Relaxed point defects in Nb3Ga2 (P4/mbm)

Each is one defect in a periodic cell, named by the atoms that it adds and removes. Nearby atoms may have rearranged, and its site needn't be the most stable one. Unless it was free, the lattice is the bulk crystal's, which may come from another functional.

Te in place of one Nb atom (Ga24Nb35Te), relaxed in r2SCAN:
60
Lattice="6.9039 6.9039 0 -6.9039 6.9039 0 0 0 10.534" pbc="T T T"
Ga 0.906 2.698 0
Nb -3.448 3.454 0.002
Ga -0.877 4.34 0.001
Ga -4.205 6.005 0
Ga 2.571 6.025 0.001
Te -6.9 6.906 0.021
Nb 0.004 6.906 0.001
Ga -2.562 7.787 0.001
Ga 4.213 7.808 0
Ga 0.885 9.473 0.001
Nb -3.448 10.358 0.002
Ga -0.897 11.115 0
Nb -1.243 2.288 1.762
Nb 1.197 4.691 1.772
Nb -2.211 5.714 1.772
Nb 4.622 5.659 1.762
Nb 2.219 8.099 1.772
Nb -4.614 8.154 1.762
Nb -1.188 9.121 1.772
Nb 1.251 11.524 1.762
Ga 0.867 2.588 3.51
Nb -3.448 3.454 3.502
Ga -0.871 4.32 3.529
Ga -4.314 6.044 3.51
Ga 2.591 6.031 3.529
Nb -6.9 6.906 3.518
Nb 0.004 6.906 3.513
Ga -2.582 7.782 3.529
Ga 4.322 7.769 3.51
Ga 0.879 9.493 3.529
Nb -3.448 10.358 3.502
Ga -0.859 11.224 3.51
Nb -1.205 2.232 5.268
Nb 1.212 4.654 5.268
Nb -2.248 5.699 5.268
Nb 4.679 5.697 5.268
Nb -4.67 8.116 5.268
Nb 2.256 8.114 5.268
Nb -1.203 9.158 5.268
Nb 1.214 11.581 5.268
Ga 0.867 2.588 7.027
Nb -3.448 3.454 7.037
Ga -0.871 4.319 7.007
Ga -4.314 6.044 7.027
Ga 2.591 6.031 7.007
Nb -6.9 6.906 7.016
Nb 0.004 6.906 7.023
Ga -2.583 7.782 7.007
Ga 4.323 7.769 7.027
Ga 0.88 9.493 7.007
Nb -3.448 10.358 7.037
Ga -0.859 11.225 7.027
Nb -1.243 2.289 8.774
Nb 1.196 4.693 8.764
Nb -2.209 5.714 8.764
Nb 4.622 5.659 8.774
Nb 2.217 8.098 8.764
Nb -4.613 8.154 8.774
Nb -1.188 9.119 8.764
Nb 1.251 11.524 8.774

Te in place of one Ga atom (Ga23Nb36Te), relaxed in r2SCAN:
60
Lattice="6.9039 6.9039 0 -6.9039 6.9039 0 0 0 10.534" pbc="T T T"
Ga 0.862 2.574 0
Nb -3.46 3.463 0
Ga -0.878 4.314 0
Ga -4.324 6.032 0
Te 2.57 6.022 0
Nb -6.893 6.896 0
Nb -0.062 6.918 0
Ga -2.6 7.756 0
Ga 4.422 7.874 0
Ga 0.861 9.487 0
Nb -3.438 10.294 0
Ga -0.869 11.217 0
Nb -1.186 2.266 1.788
Nb 1.168 4.62 1.81
Nb -2.239 5.691 1.759
Nb 4.709 5.719 1.775
Nb -4.665 8.117 1.759
Nb 2.267 8.161 1.775
Nb -1.219 9.137 1.754
Nb 1.206 11.562 1.756
Ga 0.87 2.571 3.54
Ga -0.881 4.322 3.54
Ga -4.324 6.032 3.505
Ga 2.588 6.04 3.531
Nb -0.005 6.902 3.515
Ga -2.588 7.768 3.51
Ga 4.325 7.777 3.522
Ga 0.858 9.487 3.518
Nb -3.454 10.351 3.515
Nb 3.447 10.356 3.513
Ga -0.868 11.214 3.518
Nb 0 13.803 3.513
Nb -1.216 2.236 5.267
Nb 1.214 4.666 5.267
Nb -2.257 5.7 5.267
Nb 4.669 5.689 5.267
Nb -4.656 8.099 5.267
Nb 2.237 8.121 5.267
Nb -1.218 9.138 5.267
Nb 1.212 11.568 5.267
Ga 0.87 2.571 6.994
Ga -0.881 4.322 6.994
Ga -4.324 6.032 7.029
Ga 2.588 6.04 7.003
Nb -0.005 6.902 7.019
Ga -2.588 7.768 7.024
Ga 4.325 7.777 7.012
Ga 0.858 9.487 7.016
Nb -3.454 10.351 7.019
Nb 3.447 10.356 7.021
Ga -0.868 11.214 7.016
Nb 0 13.803 7.021
Nb -1.186 2.266 8.746
Nb 1.168 4.62 8.724
Nb -2.239 5.691 8.775
Nb 4.709 5.719 8.759
Nb -4.665 8.117 8.775
Nb 2.267 8.161 8.759
Nb -1.219 9.137 8.78
Nb 1.206 11.562 8.778
